Relaxed surfaces of Ti2Nb2C3 (R-3m)

Miller indices refer to the conventional cell with roughly a = 3.1 Å, c = 29.7 Å. A slab's termination, or an adsorbate's site, needn't be the most stable one. Unless it was free, the lattice is the bulk crystal's, which may come from another functional.

A (10-17) slab (12 C, 8 Nb and 8 Ti atoms), relaxed in r2SCAN:
28
Lattice="3.1128 0 0 -1.5564 11.7149 0 0 0 22.1801" pbc="T T F"
Nb 1.556 10.281 7.48
C 0 11.679 7.493
Ti 0 1.59 7.743
C 1.556 3.045 7.695
C 1.556 6.103 7.765
Ti 0 4.505 7.903
Nb 0 7.508 7.955
Nb 0 11.632 9.729
C 0 1.413 9.837
Ti 1.556 2.973 9.934
C 0 4.473 9.975
Ti 1.556 5.974 10.071
C 0 7.548 10.07
Nb 1.556 9.058 10.164
Nb 0 1.344 12.016
C 1.556 2.855 12.11
Ti 0 4.428 12.109
C 1.556 5.929 12.205
Ti 0 7.43 12.247
C 1.556 8.99 12.343
Nb 0 10.486 12.451
Nb 1.556 2.894 14.225
Ti 1.556 5.897 14.277
C 0 4.3 14.415
Ti 1.556 8.812 14.438
C 0 7.358 14.485
Nb 0 0.121 14.7
C 0 10.439 14.687

A (10-17) slab with Cl added as an adsorbate (24 C, 1 Cl, 16 Nb and 16 Ti atoms), relaxed in r2SCAN with the first 28 atoms held:
57
Lattice="6.2256 0 0 -1.5564 11.7149 0 0 0 22.1801" pbc="T T F"
Nb 1.556 10.281 6.23
Nb 4.669 10.281 6.23
C 0 11.679 6.243
C 3.113 11.679 6.243
C 1.556 3.045 6.445
C 4.669 3.045 6.445
Ti 0 1.59 6.493
Ti 3.113 1.59 6.493
C 1.556 6.103 6.515
C 4.669 6.103 6.515
Ti 0 4.505 6.653
Ti 3.113 4.505 6.653
Nb 0 7.508 6.705
Nb 3.113 7.508 6.705
Nb 0 11.632 8.479
Nb 3.113 11.632 8.479
C 0 1.413 8.587
C 3.113 1.413 8.587
Ti 1.556 2.973 8.684
Ti 4.669 2.973 8.684
C 0 4.473 8.725
C 3.113 4.473 8.725
Ti 1.556 5.974 8.821
Ti 4.669 5.974 8.821
C 0 7.548 8.82
C 3.113 7.548 8.82
Nb 1.556 9.058 8.914
Nb 4.669 9.058 8.914
Nb 0.002 1.342 10.773
Nb 3.108 1.342 10.773
C 1.556 2.86 10.869
C 4.669 2.857 10.861
Ti 0.001 4.428 10.854
Ti 3.112 4.427 10.854
C 1.557 5.934 10.95
C 4.669 5.933 10.951
Ti 0 7.433 10.99
Ti 3.114 7.43 10.99
C 1.557 8.997 11.089
C 4.669 8.997 11.089
Nb 0.002 10.505 11.21
Nb 3.114 10.488 11.199
Nb 1.556 2.93 12.992
Nb 4.669 2.9 12.955
Ti 1.556 5.908 13.018
Ti 4.669 5.907 13.016
C -0.001 4.309 13.152
C 3.113 4.31 13.151
C 3.114 7.35 13.225
C 0 7.354 13.227
Ti 1.56 8.813 13.179
Ti 4.666 8.813 13.18
C 0.001 10.393 13.408
C 3.114 10.412 13.438
Nb 3.132 0.095 13.501
Nb 6.209 0.094 13.502
Cl 1.556 1.435 15.085

A (10-17) slab (24 C, 16 Nb and 16 Ti atoms), relaxed in HSE06+D4 with the first 28 atoms held:
56
Lattice="6.2256 0 0 -1.5564 11.7149 0 0 0 22.1801" pbc="T T F"
Nb 1.556 10.281 6.23
Nb 4.669 10.281 6.23
C 0 11.679 6.243
C 3.113 11.679 6.243
C 1.556 3.045 6.445
C 4.669 3.045 6.445
Ti 0 1.59 6.493
Ti 3.113 1.59 6.493
C 1.556 6.103 6.515
C 4.669 6.103 6.515
Ti 0 4.505 6.653
Ti 3.113 4.505 6.653
Nb 0 7.508 6.705
Nb 3.113 7.508 6.705
Nb 0 11.632 8.479
Nb 3.113 11.632 8.479
C 0 1.413 8.587
C 3.113 1.413 8.587
Ti 1.556 2.973 8.684
Ti 4.669 2.973 8.684
C 0 4.473 8.725
C 3.113 4.473 8.725
Ti 1.556 5.974 8.821
Ti 4.669 5.974 8.821
C 0 7.548 8.82
C 3.113 7.548 8.82
Nb 1.556 9.058 8.914
Nb 4.669 9.058 8.914
Nb -0.005 1.354 10.741
Nb 3.108 1.354 10.741
C 1.555 2.864 10.822
C 4.668 2.864 10.822
Ti -0.001 4.434 10.826
Ti 3.112 4.434 10.826
C 1.556 5.933 10.92
C 4.669 5.933 10.92
Ti 0 7.429 10.957
Ti 3.113 7.429 10.957
C 1.558 8.982 11.06
C 4.671 8.982 11.06
Nb 0.004 10.47 11.156
Nb 3.117 10.47 11.156
Nb 1.556 2.919 12.915
Nb 4.669 2.919 12.915
Ti 1.556 5.906 12.971
Ti 4.669 5.906 12.971
C 0 4.31 13.105
C 3.113 4.31 13.105
Ti 1.558 8.807 13.128
Ti 4.671 8.807 13.128
C 0.001 7.357 13.174
C 3.114 7.357 13.174
Nb -0.006 0.097 13.369
Nb 3.107 0.097 13.369
C -0.004 10.426 13.376
C 3.109 10.426 13.376

A (10-17) slab with Cl added as an adsorbate (24 C, 1 Cl, 16 Nb and 16 Ti atoms), relaxed in HSE06+D4 with the first 28 atoms held:
57
Lattice="6.2256 0 0 -1.5564 11.7149 0 0 0 22.1801" pbc="T T F"
Nb 1.556 10.281 6.23
Nb 4.669 10.281 6.23
C 0 11.679 6.243
C 3.113 11.679 6.243
C 1.556 3.045 6.445
C 4.669 3.045 6.445
Ti 0 1.59 6.493
Ti 3.113 1.59 6.493
C 1.556 6.103 6.515
C 4.669 6.103 6.515
Ti 0 4.505 6.653
Ti 3.113 4.505 6.653
Nb 0 7.508 6.705
Nb 3.113 7.508 6.705
Nb 0 11.632 8.479
Nb 3.113 11.632 8.479
C 0 1.413 8.587
C 3.113 1.413 8.587
Ti 1.556 2.973 8.684
Ti 4.669 2.973 8.684
C 0 4.473 8.725
C 3.113 4.473 8.725
Ti 1.556 5.974 8.821
Ti 4.669 5.974 8.821
C 0 7.548 8.82
C 3.113 7.548 8.82
Nb 1.556 9.058 8.914
Nb 4.669 9.058 8.914
Nb -0.002 1.351 10.747
Nb 3.108 1.35 10.748
C 1.557 2.869 10.829
C 4.669 2.864 10.825
Ti -0.001 4.432 10.821
Ti 3.113 4.431 10.82
C 1.556 5.935 10.915
C 4.668 5.936 10.915
Ti -0.001 7.431 10.952
Ti 3.113 7.427 10.952
C 1.557 8.988 11.058
C 4.67 8.988 11.057
Nb 0.004 10.49 11.165
Nb 3.117 10.47 11.155
Nb 1.558 2.946 12.928
Nb 4.671 2.919 12.902
Ti 1.554 5.915 12.96
Ti 4.667 5.911 12.96
C 0.002 4.312 13.088
C 3.114 4.313 13.087
Ti 1.557 8.806 13.122
Ti 4.668 8.803 13.121
C -0.001 7.346 13.165
C 3.112 7.342 13.164
Nb 3.128 0.067 13.418
Nb 6.203 0.066 13.42
C -0.001 10.373 13.355
C 3.111 10.393 13.378
Cl 1.556 1.408 14.968
